Relaxed structures: amorphous Mo63Si27Al10

A learned potential made each cell by melting and quenching, and DFT then relaxed it at 0 K.

A cell of the glass, with its volume free (10 Al, 63 Mo and 27 Si atoms), relaxed in r2SCAN:
100
Lattice="11.4529 0 0 0 11.4529 0 0 0 11.4529" pbc="T T T"
Mo 10.403 3.681 0.064
Mo 1.985 0.533 0.196
Si 0.525 5.686 0.304
Mo 4.922 0.775 0.538
Mo 7.567 11.262 0.666
Mo 1.553 9.193 0.873
Mo 4.89 3.391 1.054
Mo 1.784 3.545 1.15
Mo 7.763 4.434 1.231
Mo 3.622 7.719 1.199
Mo 5.543 5.94 1.277
Si 8.534 8.716 1.356
Mo 5.884 8.799 1.438
Mo 9.753 6.341 1.54
Si 3.751 10.334 1.563
Mo 10.402 10.43 1.774
Mo 9.153 1.923 2.15
Mo 0.307 1.705 2.285
Si 6.512 1.858 2.279
Mo 1.622 6.645 2.428
Al 3.111 1.597 2.53
Mo 10.978 4.268 2.515
Si 1.383 10.954 2.533
Si 3.437 4.751 2.792
Mo 7.493 6.793 2.789
Si 8.229 11.016 2.977
Mo 5.723 11.042 3.231
Mo 5.935 4.2 3.43
Mo 3.083 8.973 3.617
Al 8.623 4.278 3.685
Si 10.96 6.703 3.728
Mo 4.725 6.867 3.767
Mo 0.492 8.998 3.838
Mo 9.279 8.579 3.949
Si 6.637 8.793 3.88
Mo 10.43 0.022 4.154
Mo 1.777 3.324 4.248
Si 10.438 2.477 4.436
Mo 7.741 1.696 4.478
Mo 1.632 0.276 4.818
Mo 4.566 1.836 4.812
Mo 1.935 6.454 4.996
Si 3.959 10.877 4.952
Mo 11.23 4.732 5.136
Mo 7.944 10.447 5.324
Al 4.017 4.508 5.356
Si 8.977 6.068 5.398
Mo 6.492 5.97 5.527
Si 6.29 3.281 5.94
Mo 5.311 9.056 5.9
Mo 2.032 9.143 6.099
Mo 8.797 3.58 6.208
Mo 10.823 7.5 6.18
Si 4.054 6.941 6.304
Mo 10.68 10.045 6.275
Si 2.58 2.008 6.398
Al 7.982 8.05 6.431
Mo 6.185 0.607 6.533
Al 9.113 0.992 6.783
Mo 0.051 2.349 6.811
Al 1.875 4.305 6.952
Si 1.179 0.053 7.226
Mo 3.685 11.267 7.396
Si 10.704 4.828 7.54
Si 5.678 4.94 7.587
Al 1.275 6.793 7.766
Mo 4.532 2.592 7.852
Mo 8.156 10.162 7.932
Mo 8.18 5.629 8.012
Si 5.609 9.86 8.142
Al 3.462 8.383 8.232
Mo 5.996 7.383 8.302
Mo 7.222 2.863 8.378
Mo 3.504 5.609 8.624
Mo 10.732 0.067 8.727
Al 11.018 8.751 8.696
Mo 9.802 2.897 8.941
Si 8.533 7.912 9.002
Mo 1.849 10.192 9.273
Si 8.456 0.754 9.404
Mo 6.054 0.334 9.456
Mo 1.006 4.51 9.529
Mo 10.407 6.183 9.634
Si 3.51 0.754 9.661
Mo 5.86 4.828 10.09
Si 0.636 2.131 10.195
Si 5.384 2.484 10.208
Mo 3.06 3.172 10.206
Si 8.411 4.598 10.272
Mo 1.831 7.452 10.303
Al 6.618 9.221 10.34
Si 4.769 7.197 10.46
Mo 4.038 9.749 10.49
Mo 9.084 9.895 10.524
Si 0.033 10.468 10.863
Mo 7.583 6.893 11.11
Mo 7.623 2.301 11.218
Mo 10.108 1.066 11.363
Mo 3.188 5.412 11.442
Mo 10.719 8.061 11.421

A cell of the glass, with its volume free (10 Al, 63 Mo and 27 Si atoms), relaxed in r2SCAN:
100
Lattice="11.4569 0 0 0 11.4569 0 0 0 11.4569" pbc="T T T"
Mo 9.062 4.224 0.109
Mo 9.708 7.123 0.077
Si 9.277 9.655 0.105
Mo 1.292 6.809 0.244
Al 4.632 7.355 0.593
Mo 7.217 8.394 0.827
Mo 0.214 9.122 0.882
Mo 6.423 2.921 1.074
Mo 4.998 9.926 1.13
Mo 10.648 1.981 1.234
Mo 4.034 4.971 1.227
Mo 4.194 1.041 1.258
Mo 11.223 4.652 1.362
Mo 7.701 0.043 1.487
Mo 2.023 10.826 1.47
Mo 2.172 2.813 1.602
Mo 10.345 10.978 2.134
Mo 2.625 7.902 2.17
Mo 8.78 6.002 2.312
Si 8.724 3.405 2.477
Si 1.827 5.389 2.548
Si 11.145 6.987 2.46
Mo 9.194 8.765 2.799
Si 4.544 3.04 2.893
Mo 6.287 5.016 2.928
Mo 5.056 7.576 3.187
Si 0.468 2.503 3.31
Mo 6.509 9.594 3.348
Mo 5.493 0.598 3.42
Al 3.576 10.097 3.51
Si 0.753 0.037 3.611
Mo 0.773 8.903 3.681
Si 8.423 11.046 3.909
Mo 2.82 1.418 3.995
Mo 10.86 4.688 4.02
Al 3.908 5.438 4.025
Mo 9.77 1.604 4.077
Si 7.49 7.172 4.118
Mo 7.129 2.335 4.209
Mo 1.969 3.908 4.624
Mo 8.121 4.723 4.768
Mo 10.128 7.169 4.938
Al 2.974 7.736 4.987
Mo 10.586 10.248 5.126
Mo 5.026 3.411 5.359
Al 1.874 10.442 5.592
Si 6.591 11.328 5.601
Mo 0.382 1.499 5.726
Mo 7.848 9.166 5.656
Mo 4.988 9.338 5.679
Si 0.776 5.887 5.843
Mo 5.668 6.325 5.775
Mo 4.108 0.226 6.045
Si 9.977 4.997 6.403
Si 9.092 0.091 6.522
Mo 9.079 2.666 6.524
Al 2.855 2.534 6.622
Mo 0.985 8.193 6.684
Mo 3.112 5.442 6.791
Si 6.964 4.301 6.948
Al 8.191 6.7 6.87
Mo 6.426 1.815 7.11
Mo 0.506 3.686 7.146
Al 9.903 8.79 7.222
Si 6.307 8.208 7.494
Mo 3.801 7.839 7.693
Al 0.272 10.655 7.654
Mo 3.023 10.193 7.973
Si 10.829 1.602 8.221
Mo 4.787 3.728 8.215
Mo 10.683 6.551 8.196
Mo 5.998 10.644 8.175
Si 4.288 1.162 8.399
Mo 1.782 1.134 8.686
Mo 8.404 1.118 8.723
Mo 6.033 5.996 8.691
Mo 9.882 3.879 8.768
Si 2.259 4.08 8.806
Si 1.637 7.192 8.961
Si 9.163 10.361 9.092
Mo 8.087 8.196 9.304
Mo 7.447 3.582 9.453
Si 8.562 5.855 9.567
Mo 11.119 8.824 9.697
Mo 3.667 5.929 9.927
Al 5.396 8.604 9.957
Si 1.37 10.537 10.121
Mo 5.953 1.563 10.214
Mo 0.307 2.959 10.238
Si 11.124 5.387 10.353
Mo 3.93 11.104 10.421
Mo 3.497 2.702 10.507
Mo 7.071 10.709 10.625
Mo 10.653 0.247 10.658
Si 5.387 4.226 10.663
Mo 2.777 8.711 10.801
Si 8.505 1.793 11.173
Si 1.694 1.135 11.281
Si 1.934 4.543 11.265
Mo 6.823 6.021 11.451

A cell of the glass, with its volume free (10 Al, 63 Mo and 27 Si atoms), relaxed in r2SCAN:
100
Lattice="11.4437 0 0 0 11.4437 0 0 0 11.4437" pbc="T T T"
Mo 6.065 10.073 0.083
Si 3.96 0.142 0.404
Si 10.828 0.765 0.389
Si 9.797 3.386 0.415
Mo 8.528 8.825 0.477
Mo 0.811 2.737 0.865
Mo 2.912 4.624 1.038
Si 7.983 0.117 1.139
Si 2.439 7.471 1.187
Mo 8.98 5.654 1.318
Mo 11.131 7.664 1.549
Al 1.511 10.245 1.46
Si 5.049 2.84 1.59
Si 6.609 7.793 1.659
Si 0.084 5.025 1.767
Mo 7.711 2.641 1.935
Mo 6.027 5.209 1.852
Mo 10.127 10.312 1.914
Mo 4.237 9.467 1.969
Mo 2.793 1.563 2.139
Mo 5.638 0.371 2.472
Mo 4.372 6.951 2.767
Mo 10.037 3.142 2.857
Mo 0.23 0.687 3.005
Mo 7.221 9.87 3.054
Mo 1.847 6.143 3.221
Mo 9.015 7.897 3.311
Al 1.004 3.502 3.494
Mo 3.581 3.865 3.541
Si 7.985 5.241 3.55
Mo 8.344 0.824 3.663
Mo 0.352 8.881 3.712
Mo 10.643 5.881 3.9
Si 2.763 8.381 3.935
Mo 2.596 10.884 3.967
Mo 6.427 2.978 4.094
Al 6.518 7.462 4.249
Si 4.3 1.411 4.287
Si 5.433 5.188 4.275
Al 9.918 10.45 4.681
Si 10.452 1.579 4.878
Mo 4.793 9.392 5.002
Mo 8.882 3.53 5.114
Al 2.064 1.946 5.21
Mo 6.345 0.339 5.355
Si 1.162 6.866 5.432
Mo 3.91 6.615 5.568
Mo 7.761 9.325 5.67
Mo 1.85 4.514 5.918
Mo 8.429 6.461 5.887
Mo 10.458 8.045 5.873
Mo 0.662 0.007 6.103
Mo 4.35 3.196 6.072
Si 10.713 5.217 6.222
Mo 1.868 9.098 6.224
Mo 3.663 0.1 6.464
Mo 6.338 5.084 6.475
Al 6.964 2.464 6.726
Si 6.048 7.745 6.729
Mo 9.207 0.977 7.043
Al 11.304 2.679 6.957
Si 5.7 10.211 7.232
Mo 8.965 4.024 7.594
Si 2.528 6.516 7.563
Mo 10.568 9.904 7.589
Si 8.088 10.349 7.88
Mo 3.783 8.745 7.996
Mo 2.124 1.894 8.121
Mo 10.124 6.634 8.247
Si 4.658 2.028 8.26
Mo 3.57 4.326 8.315
Mo 0.681 4.888 8.269
Si 7.602 6.302 8.332
Mo 0.838 8.048 8.517
Al 1.85 10.554 8.474
Si 11.307 0.531 8.64
Mo 6.63 0.629 8.666
Mo 5.062 6.514 8.682
Mo 6.362 3.869 8.952
Al 9.02 8.712 9.347
Mo 6.371 8.941 9.289
Mo 4.245 11.238 9.331
Si 8.342 2.261 9.406
Mo 10.803 2.613 9.683
Mo 9.095 4.824 9.91
Si 1.768 3.562 10.115
Mo 2.668 6.292 10.094
Mo 9.047 11.307 10.202
Mo 1.702 0.747 10.623
Mo 11.383 10.008 10.563
Mo 3.92 2.535 10.681
Si 4.867 4.898 10.77
Mo 7.091 6.577 10.798
Mo 3.005 9.351 10.76
Mo 0.17 5.357 10.871
Si 9.854 7.071 10.856
Si 0.881 7.796 10.898
Mo 6.228 1.404 11.167
Al 7.169 3.943 11.355
Mo 4.676 7.3 11.412

A cell of the glass, with its volume free (10 Al, 63 Mo and 27 Si atoms), relaxed in r2SCAN:
100
Lattice="11.4496 0 0 0 11.4496 0 0 0 11.4496" pbc="T T T"
Mo 6.689 9.569 0.123
Mo 2.692 7.527 0.209
Si 7.512 0.714 0.821
Mo 9.481 2.37 0.787
Mo 0.354 0.541 0.952
Mo 9.449 7.911 0.959
Mo 7.964 5.088 1.182
Mo 5.261 6.597 1.231
Mo 10.608 5.141 1.282
Al 5.211 1.758 1.506
Mo 1.767 5.095 1.453
Si 0.428 7.462 1.496
Mo 3.005 0.352 1.657
Mo 5.085 4.249 1.972
Si 8.37 9.969 2.024
Si 3.005 2.86 2.205
Mo 2.015 9.44 2.191
Mo 4.595 8.979 2.284
Mo 0.508 2.648 2.397
Mo 7.129 7.879 2.627
Mo 6.227 11.036 2.648
Si 3.126 6.966 2.671
Mo 10.801 9.608 2.661
Mo 9.462 0.646 2.821
Si 9.521 3.597 3.041
Mo 7.283 2.576 3.1
Mo 9.685 6.732 3.282
Si 0.72 0.316 3.419
Al 7.41 5.439 3.717
Mo 2.79 4.742 3.912
Al 0.064 4.781 3.899
Si 3.925 10.938 3.852
Mo 0.935 7.199 4.011
Mo 4.449 1.923 4.139
Mo 5.049 6.552 4.274
Si 5.554 4.099 4.435
Si 1.038 9.701 4.518
Al 5.895 9.04 4.599
Mo 8.341 10.097 4.591
Mo 3.257 8.702 4.749
Mo 11.309 2.274 4.824
Si 8.815 1.719 5.019
Si 10.339 8.685 4.958
Al 6.481 0.42 5.055
Si 2.291 2.664 5.228
Mo 9.159 4.272 5.517
Mo 7.925 7.345 5.603
Mo 10.683 11.185 5.595
Mo 2.189 0.167 5.674
Si 2.639 6.479 5.814
Mo 10.519 6.429 5.862
Mo 6.702 2.704 6.138
Mo 4.024 4.393 6.324
Mo 0.865 4.453 6.467
Si 4.201 1.85 6.663
Mo 6.704 5.261 6.722
Mo 1.048 8.523 6.67
Al 6.865 9.583 6.828
Mo 4.731 7.677 6.902
Mo 8.446 0.226 6.973
Si 3.384 9.901 7.05
Mo 9.465 8.939 7.295
Al 0.974 1.844 7.392
Mo 9.859 2.549 7.394
Al 6.079 0.629 7.981
Si 0.166 6.389 8.004
Mo 9.165 5.733 8.083
Mo 0.962 10.797 8.197
Si 7.785 3.466 8.326
Si 4.855 5.476 8.428
Mo 2.567 6.369 8.363
Al 7.077 7.541 8.372
Al 2.892 3.5 8.481
Mo 3.479 0.513 8.666
Mo 5.38 2.987 8.793
Si 11.445 8.597 8.931
Mo 5.157 9.64 8.926
Si 10 10.901 8.871
Mo 0.472 3.994 8.995
Mo 2.55 8.998 9.278
Mo 7.55 10.35 9.282
Mo 8.333 1.34 9.737
Mo 11.303 1.27 9.899
Mo 6.888 5.308 9.87
Mo 9.234 8.475 9.927
Mo 4.796 7.346 10.106
Mo 9.527 3.783 10.182
Si 2.315 5.144 10.479
Mo 0.182 6.582 10.484
Si 2.071 0.106 10.594
Mo 5.445 0.564 10.612
Si 9.212 6.105 10.685
Si 4.736 4.508 10.933
Mo 2.896 2.748 11.103
Mo 0.435 9.516 11.2
Mo 6.832 3.055 11.347
Mo 3.96 10.047 11.315
Si 0.38 3.312 11.4
Si 7.225 7.256 11.354
Mo 9.537 10.851 11.437

A cell of the glass, with its volume free (10 Al, 63 Mo and 27 Si atoms), relaxed in r2SCAN:
100
Lattice="11.4352 0 0 0 11.4352 0 0 0 11.4352" pbc="T T T"
Mo 9.203 1.425 0.016
Si 2.748 4.152 0.061
Mo 6.78 4.857 0.133
Si 6.914 2.412 0.409
Mo 7.064 7.795 0.536
Mo 4.807 9.008 0.455
Si 8.913 6.035 0.575
Mo 2.425 1.639 0.741
Mo 0.221 3.085 0.711
Mo 4.578 5.91 0.675
Mo 2.376 10.255 0.767
Al 0.083 0.312 0.923
Mo 8.954 10.515 1.098
Si 4.621 0.037 1.183
Mo 0.349 8.633 1.455
Mo 4.702 2.974 1.651
Mo 8.808 3.545 1.747
Mo 1.532 5.741 1.697
Si 6.716 9.893 1.951
Mo 3.041 7.894 2.349
Mo 10.479 5.813 2.441
Mo 6.621 1.068 2.487
Si 5.553 7.565 2.596
Mo 9.107 8.31 2.559
Si 9.49 1.081 2.686
Mo 7.495 6.004 2.743
Mo 2.454 3.529 2.867
Si 10.918 3.181 3.057
Mo 4.765 5.155 3.119
Mo 3.518 0.954 3.152
Mo 10.767 10.312 3.198
Si 6.78 3.643 3.256
Si 1.95 10.124 3.288
Mo 4.645 9.862 3.376
Mo 0.777 1.056 3.765
Si 2.6 6.106 3.976
Mo 8.01 10.681 4.005
Mo 0.44 7.644 4.089
Mo 9.138 4.386 4.523
Si 9.22 6.79 4.485
Mo 0.714 4.669 4.595
Mo 5.012 2.579 4.712
Mo 7.044 8.225 4.712
Si 5.74 0.187 4.76
Mo 8.111 2.109 4.803
Mo 4.625 7.203 5.059
Si 2.371 2.431 5.25
Mo 2.54 8.649 5.232
Al 10.001 0.288 5.349
Mo 6.663 5.268 5.424
Si 10.819 2.757 5.522
Mo 9.888 8.982 5.464
Si 0.679 10.379 5.52
Mo 3.12 11.433 5.478
Mo 3.662 4.459 5.71
Si 4.796 9.52 6.069
Al 1.964 6.256 6.329
Mo 10.753 5.881 6.416
Al 7.746 10.152 6.633
Mo 6.819 1.184 6.72
Al 8.451 6.98 6.8
Mo 0.786 1.232 6.878
Mo 0.398 8.205 7.118
Al 5.555 3.406 7.299
Mo 1.33 3.782 7.313
Si 4.953 5.955 7.273
Al 9.29 1.76 7.404
Mo 3.565 1.666 7.52
Mo 6.284 8.025 7.513
Mo 8.139 4.45 7.556
Mo 2.348 10.295 7.624
Mo 10.744 10.71 7.748
Mo 3.384 7.86 7.868
Si 10.464 3.894 8.129
Mo 9.258 8.877 8.503
Mo 5.108 10.22 8.498
Si 1.404 6.486 8.738
Si 5.675 1.187 8.853
Mo 3.415 4.82 8.878
Mo 10.266 6.308 8.988
Mo 8.176 11.38 9.024
Si 6.084 4.853 9.225
Mo 7.545 2.702 9.39
Mo 10.904 1.808 9.601
Al 2.163 2.477 9.564
Mo 7.826 6.639 9.569
Mo 1.275 11.384 9.718
Al 5.12 7.229 9.828
Mo 0.621 8.787 9.801
Si 7.026 9.149 9.836
Si 3.163 9.4 9.919
Mo 0.592 4.558 10.102
Al 3.821 0.425 10.216
Si 10.299 10.657 10.312
Mo 4.803 2.989 10.414
Si 9.446 3.971 10.603
Mo 6.482 0.08 11.029
Mo 2.52 7.187 10.964
Mo 9.611 8.306 11.075
Si 11.381 6.609 11.396

A cell of the glass, with its volume free (10 Al, 63 Mo and 27 Si atoms), relaxed in r2SCAN:
100
Lattice="11.4466 0 0 0 11.4466 0 0 0 11.4466" pbc="T T T"
Mo 2.711 5.078 0.148
Mo 4.661 0.49 0.24
Mo 2.635 7.917 0.321
Si 8.795 1.594 0.445
Mo 11.443 4.368 0.364
Al 9.68 6.569 0.574
Mo 2.089 2.38 0.891
Al 4.648 3.186 0.995
Si 7.004 4.16 1.016
Al 7.711 8.294 1.096
Si 9.067 10.428 1.078
Mo 11.039 8.864 1.191
Mo 1.619 10.939 1.184
Mo 11.042 1.212 1.542
Mo 5.236 5.799 1.727
Si 6.536 1.59 1.809
Mo 0.609 6.289 1.843
Al 3.967 9.837 1.783
Mo 6.532 10.543 1.978
Mo 9.191 3.326 2.387
Mo 7.855 6.074 2.541
Si 2.98 6.363 2.54
Mo 4.063 1.059 2.729
Mo 1.911 8.588 2.817
Mo 0.224 3.664 2.908
Mo 2.954 3.888 2.871
Al 5.918 8.094 2.998
Mo 8.669 0.491 3.083
Si 1.5 1.47 3.231
Mo 8.969 9.091 3.242
Mo 6.021 3.574 3.314
Si 10.143 5.577 3.527
Si 2.394 10.79 3.616
Si 11.145 8.002 3.673
Mo 11.321 10.693 3.697
Si 6.949 9.912 4.368
Mo 6.261 0.864 4.459
Si 6.242 5.873 4.46
Si 3.414 7.704 4.501
Mo 4.446 9.973 4.515
Mo 10.742 1.738 4.617
Si 8.18 2.381 4.551
Mo 1.171 6.087 4.61
Si 4.155 2.59 4.793
Mo 3.925 5.273 4.942
Mo 8.317 4.774 5.09
Mo 1.724 3.214 5.175
Mo 7.909 7.683 5.236
Mo 8.829 10.984 5.532
Mo 1.531 9.03 5.64
Mo 2.125 0.582 5.744
Mo 10.868 4.393 5.777
Al 5.335 7.625 6.013
Mo 10.515 8.663 6.013
Mo 6.22 3.27 6.07
Si 11.233 11.222 6.175
Al 4.766 0.757 6.515
Si 2.733 6.842 6.67
Mo 9.313 2.483 6.751
Si 9.384 6.248 6.761
Mo 6.302 9.949 6.766
Mo 3.442 3.22 7.207
Al 3.611 9.877 7.187
Si 1.377 4.5 7.276
Mo 0.302 6.668 7.442
Mo 7.293 0.967 7.478
Si 8.484 8.893 7.473
Mo 0.459 1.983 7.582
Si 5.192 5.146 7.607
Mo 7.175 6.836 7.978
Mo 9.633 10.937 8.134
Si 2.94 0.904 8.232
Mo 1.038 10.675 8.256
Si 5.62 2.558 8.379
Mo 7.703 4.196 8.353
Mo 4.644 7.687 8.636
Mo 10.553 4.123 8.744
Mo 2.05 8.291 8.663
Si 10.871 8.675 8.689
Mo 3.05 5.593 9.013
Mo 5.375 11.272 9.018
Si 6.691 9.114 9.149
Al 8.965 1.819 9.293
Al 9.487 6.369 9.295
Mo 1.499 3.532 9.612
Mo 3.77 2.49 10.065
Mo 5.571 4.539 10.249
Mo 8.891 8.732 10.208
Mo 3.336 10.136 10.168
Mo 1.554 0.789 10.356
Mo 0.486 6.791 10.388
Mo 7.571 11.133 10.544
Mo 6.632 2.145 10.624
Si 10.987 2.294 10.581
Si 0.88 9.473 10.631
Mo 10.482 11.278 10.564
Mo 7.217 6.476 10.725
Mo 8.807 4.121 10.857
Si 4.602 6.699 10.904
Mo 5.469 9.029 11.264
